Relaxed crystal structures

NdFe4Sb12 (Im-3), relaxed in r2SCAN:
{"group": "Im-3", "cell": {"a": 9.175}, "sites": [["Nd", "2a", 0, 0, 0], ["Fe", "8c", 0.25, 0.25, 0.25], ["Sb", "24g", 0, 0.1606, 0.3355]]}

NdOs4Sb12 (Im-3), relaxed in r2SCAN:
{"group": "Im-3", "cell": {"a": 9.362}, "sites": [["Nd", "2a", 0, 0, 0], ["Os", "8c", 0.25, 0.25, 0.25], ["Sb", "24g", 0, 0.1565, 0.3396]]}

NdAu4Sb12 (Im-3), relaxed in r2SCAN:
{"group": "Im-3", "cell": {"a": 9.821}, "sites": [["Nd", "2a", 0, 0, 0], ["Au", "8c", 0.25, 0.25, 0.25], ["Sb", "24g", 0, 0.147, 0.3422]]}

NdPd4Sb12 (Im-3), relaxed in r2SCAN:
{"group": "Im-3", "cell": {"a": 9.565}, "sites": [["Nd", "2a", 0, 0, 0], ["Pd", "8c", 0.25, 0.25, 0.25], ["Sb", "24g", 0, 0.1521, 0.3377]]}

LaPd4Sb12 (Im-3), relaxed in r2SCAN:
{"group": "Im-3", "cell": {"a": 9.569}, "sites": [["La", "2a", 0, 0, 0], ["Pd", "8c", 0.25, 0.25, 0.25], ["Sb", "24g", 0, 0.1533, 0.3401]]}

Pd4InSb12 (Im-3), relaxed in r2SCAN:
{"group": "Im-3", "cell": {"a": 9.547}, "sites": [["In", "2a", 0, 0, 0], ["Pd", "8c", 0.25, 0.25, 0.25], ["Sb", "24g", 0, 0.1536, 0.3437]]}

Pd4BiSb12 (Im-3), relaxed in r2SCAN:
{"group": "Im-3", "cell": {"a": 9.54}, "sites": [["Bi", "2a", 0, 0, 0], ["Pd", "8c", 0.25, 0.25, 0.25], ["Sb", "24g", 0, 0.1517, 0.3402]]}

HoBi4Sb12 (R-3m), relaxed in r2SCAN:
{"group": "R-3m", "cell": {"a": 4.311, "c": 102.006}, "sites": [["Ho", "3a", 0, 0, 0], ["Sb", "6c", 0, 0, 0.3513], ["Sb", "6c", 0, 0, 0.705], ["Sb", "6c", 0, 0, 0.0545], ["Sb", "6c", 0, 0, 0.4094], ["Bi", "6c", 0, 0, 0.7592], ["Sb", "6c", 0, 0, 0.1173], ["Bi", "6c", 0, 0, 0.4666], ["Sb", "6c", 0, 0, 0.8258]]}

Pd4SnSb12 (Im-3), relaxed in r2SCAN:
{"group": "Im-3", "cell": {"a": 9.536}, "sites": [["Sn", "2a", 0, 0, 0], ["Pd", "8c", 0.25, 0.25, 0.25], ["Sb", "24g", 0, 0.1522, 0.3407]]}

LaNi4Sb12 (Im-3), relaxed in r2SCAN:
{"group": "Im-3", "cell": {"a": 9.28}, "sites": [["La", "2a", 0, 0, 0], ["Ni", "8c", 0.25, 0.25, 0.25], ["Sb", "24g", 0, 0.1602, 0.3363]]}

CePd4Sb12 (Im-3), relaxed in r2SCAN:
{"group": "Im-3", "cell": {"a": 9.562}, "sites": [["Ce", "2a", 0, 0, 0], ["Pd", "8c", 0.25, 0.25, 0.25], ["Sb", "24g", 0, 0.1532, 0.3401]]}

Pd4BiSb12 (P21), relaxed in r2SCAN:
{"group": "P2_1", "cell": {"a": 6.605, "b": 6.618, "c": 20.383, "beta": 92.95}, "sites": [["Pd", "2a", 0.5132, 0, 0.0792], ["Pd", "2a", 0.0121, 0.497, 0.0798], ["Pd", "2a", 0.0499, -0.0052, 0.2367], ["Pd", "2a", 0.5307, 0.4989, 0.2386], ["Sb", "2a", 0.3772, 0.3702, 0.0402], ["Sb", "2a", 0.1357, 0.8692, 0.0398], ["Sb", "2a", 0.894, 0.1233, 0.1165], ["Sb", "2a", 0.6439, 0.627, 0.1168], ["Sb", "2a", 0.1552, 0.6205, 0.1998], ["Sb", "2a", 0.4097, 0.1245, 0.2002], ["Sb", "2a", 0.6889, 0.8633, 0.2699], ["Sb", "2a", 0.899, 0.3525, 0.2718], ["Sb", "2a", 0.3727, 0.5142, 0.361], ["Sb", "2a", 0.1812, 0.9092, 0.3618], ["Sb", "2a", 0.6585, 0.6478, 0.4653], ["Sb", "2a", 0.5952, 0.027, 0.3981], ["Bi", "2a", 0.9833, 0.3545, 0.4183]]}

Pd4BiSb12 (P1), relaxed in r2SCAN:
{"group": "P1", "cell": {"a": 6.682, "b": 6.815, "c": 9.642, "alpha": 82.25, "beta": 93.33, "gamma": 89.83}, "sites": [["Pd", "1a", 0.501, 0, 0.169], ["Pd", "1a", -0.0085, 0.4932, 0.1733], ["Pd", "1a", 0.0295, 0.9352, 0.4828], ["Pd", "1a", 0.5159, 0.4379, 0.4874], ["Sb", "1a", 0.3454, 0.3662, 0.0985], ["Sb", "1a", 0.1448, 0.8521, 0.1025], ["Sb", "1a", 0.8779, 0.1121, 0.224], ["Sb", "1a", 0.6262, 0.6156, 0.2316], ["Sb", "1a", 0.1461, 0.581, 0.424], ["Sb", "1a", 0.3963, 0.0748, 0.429], ["Sb", "1a", 0.6815, 0.7736, 0.5582], ["Sb", "1a", 0.8782, 0.2779, 0.5386], ["Sb", "1a", 0.3858, 0.4164, 0.7805], ["Sb", "1a", 0.1784, 0.8304, 0.7682], ["Sb", "1a", 0.5656, 0.0094, 0.8917], ["Sb", "1a", 0.9741, 0.2101, 0.8335], ["Bi", "1a", 0.7953, 0.6125, 0.8803]]}
